Relaxed surfaces of CrW8 (R-3)

Miller indices refer to the conventional cell with roughly a = 7.7 Å, c = 8.2 Å. A slab's termination, or an adsorbate's site, needn't be the most stable one. Unless it was free, the lattice is the bulk crystal's, which may come from another functional.

A (2-1-13) slab (4 Cr and 32 W atoms), relaxed in RPBE:
36
Lattice="5.2536 0 0 -0.4789 12.1589 0 0 0 21.4912" pbc="T T F"
W 1.426 0.68 7.438
W 4.291 2.062 7.443
W 1.877 3.392 7.448
W 2.416 6.065 7.447
W 0.003 7.401 7.44
W 3.339 11.484 7.436
W 2.886 8.784 7.464
W 0.457 10.114 7.463
Cr 4.778 4.726 7.558
W 2.873 1.356 9.633
W 0.467 2.691 9.639
W 3.349 4.051 9.616
W 0.945 5.398 9.609
W 3.821 6.776 9.615
W 1.417 8.117 9.611
Cr 4.298 9.455 9.596
W 1.918 10.797 9.614
W 4.767 12.141 9.62
W 1.42 0.684 11.877
Cr 4.294 2.026 11.895
W 1.921 3.364 11.88
W 4.771 4.705 11.876
W 2.393 6.084 11.882
W -0.01 7.431 11.875
W 2.871 8.791 11.852
W 0.465 10.125 11.859
W 3.346 11.5 11.871
Cr 3.814 6.755 13.933
W 2.881 1.368 14.028
W 0.452 2.697 14.027
W 0.922 5.416 14.044
W 1.461 8.089 14.043
W 4.301 9.42 14.048
W 3.335 4.08 14.051
W 1.912 10.802 14.053
W 4.774 12.156 14.055

A (2-1-13) slab with C added as an adsorbate (1 C, 4 Cr and 32 W atoms), relaxed in RPBE with the first 18 atoms held:
37
Lattice="5.2536 0 0 -0.4789 12.1589 0 0 0 21.4912" pbc="T T F"
W 1.426 0.68 6.188
W 4.291 2.062 6.193
W 1.877 3.392 6.198
W 2.416 6.065 6.197
W 0.003 7.401 6.19
W 2.886 8.784 6.214
W 0.457 10.114 6.213
W 3.339 11.484 6.186
Cr 4.778 4.726 6.308
Cr 4.298 9.455 8.346
W 2.873 1.356 8.383
W 0.467 2.691 8.389
W 3.349 4.051 8.366
W 0.945 5.398 8.359
W 3.821 6.776 8.365
W 1.417 8.117 8.361
W 1.918 10.797 8.364
W 4.767 12.141 8.37
W 1.417 0.688 10.625
Cr 4.304 2.023 10.639
W 1.903 3.361 10.635
W 4.743 4.699 10.638
W 2.362 6.074 10.604
W -0.004 7.43 10.645
W 2.908 8.8 10.567
W 0.499 10.131 10.626
W 3.366 11.504 10.627
Cr 3.57 6.563 12.738
W 0.01 0.008 12.825
W 2.884 1.368 12.787
W 0.451 2.689 12.799
W 3.298 4.014 12.81
W 0.881 5.465 12.806
W 1.743 8.229 12.844
W 4.377 9.367 12.819
W 1.952 10.894 12.817
C -0.059 7.382 13.183

A (2-1-13) slab with C added as an adsorbate (1 C, 4 Cr and 32 W atoms), relaxed in RPBE with the first 18 atoms held:
37
Lattice="5.2536 0 0 -0.4789 12.1589 0 0 0 21.4912" pbc="T T F"
W 1.426 0.68 6.188
W 4.291 2.062 6.193
W 1.877 3.392 6.198
W 2.416 6.065 6.197
W 0.003 7.401 6.19
W 2.886 8.784 6.214
W 0.457 10.114 6.213
W 3.339 11.484 6.186
Cr 4.778 4.726 6.308
Cr 4.298 9.455 8.346
W 2.873 1.356 8.383
W 0.467 2.691 8.389
W 3.349 4.051 8.366
W 0.945 5.398 8.359
W 3.821 6.776 8.365
W 1.417 8.117 8.361
W 1.918 10.797 8.364
W 4.767 12.141 8.37
Cr 4.254 1.99 10.542
W 1.389 0.684 10.633
W 4.794 4.712 10.612
W 2.414 6.089 10.65
W 0.008 7.443 10.636
W 2.868 8.797 10.597
W 0.468 10.131 10.603
W 3.323 11.499 10.629
W 1.936 3.371 10.656
W 0.139 2.552 12.724
Cr 3.856 6.91 12.711
W 2.794 1.471 12.8
W 0.993 5.377 12.827
W 1.472 8.104 12.818
W 4.299 9.43 12.812
W 1.907 10.818 12.821
W 4.737 12.071 12.812
W 3.587 4.392 12.919
C 1.881 3.4 13.242

A (2-1-13) slab with O added as an adsorbate (4 Cr, 1 O and 32 W atoms), relaxed in RPBE with the first 18 atoms held:
37
Lattice="5.2536 0 0 -0.4789 12.1589 0 0 0 21.4912" pbc="T T F"
W 1.426 0.68 6.188
W 4.291 2.062 6.193
W 1.877 3.392 6.198
W 2.416 6.065 6.197
W 0.003 7.401 6.19
W 2.886 8.784 6.214
W 0.457 10.114 6.213
W 3.339 11.484 6.186
Cr 4.778 4.726 6.308
Cr 4.298 9.455 8.346
W 2.873 1.356 8.383
W 0.467 2.691 8.389
W 3.349 4.051 8.366
W 0.945 5.398 8.359
W 3.821 6.776 8.365
W 1.417 8.117 8.361
W 1.918 10.797 8.364
W 4.767 12.141 8.37
W 1.411 0.692 10.624
Cr 4.293 2.028 10.64
W 1.924 3.369 10.622
W 4.774 4.708 10.617
W 2.391 6.089 10.641
W -0.015 7.444 10.627
W 2.868 8.794 10.615
W 0.458 10.13 10.605
W 3.345 11.499 10.626
Cr 3.877 6.668 12.72
W 5.219 0.003 12.811
W 2.857 1.386 12.782
W 0.438 2.697 12.768
W 3.326 4.092 12.798
W 0.913 5.407 12.775
W 1.516 8.115 12.836
W 1.85 10.892 12.783
W 4.304 9.42 12.857
O 3.233 8.051 13.937

A (2-1-13) slab with O added as an adsorbate (4 Cr, 1 O and 32 W atoms), relaxed in RPBE with the first 18 atoms held:
37
Lattice="5.2536 0 0 -0.4789 12.1589 0 0 0 21.4912" pbc="T T F"
W 1.426 0.68 6.188
W 4.291 2.062 6.193
W 1.877 3.392 6.198
W 2.416 6.065 6.197
W 0.003 7.401 6.19
W 2.886 8.784 6.214
W 0.457 10.114 6.213
W 3.339 11.484 6.186
Cr 4.778 4.726 6.308
Cr 4.298 9.455 8.346
W 2.873 1.356 8.383
W 0.467 2.691 8.389
W 3.349 4.051 8.366
W 0.945 5.398 8.359
W 3.821 6.776 8.365
W 1.417 8.117 8.361
W 1.918 10.797 8.364
W 4.767 12.141 8.37
W 1.423 0.685 10.618
W 1.91 3.375 10.63
W 4.763 4.707 10.648
W 2.385 6.088 10.628
W -0.01 7.43 10.634
W 2.866 8.798 10.593
W 0.464 10.125 10.606
W 3.351 11.5 10.615
Cr 4.293 2.034 10.651
W 2.89 1.369 12.749
Cr 3.725 6.876 12.663
W 0.003 0.004 12.799
W 0.496 2.646 12.801
W 1.438 8.097 12.8
W 4.278 9.417 12.805
W 1.907 10.805 12.797
W 3.357 4.102 12.854
W 0.947 5.425 12.859
O 5.039 4.182 14.031
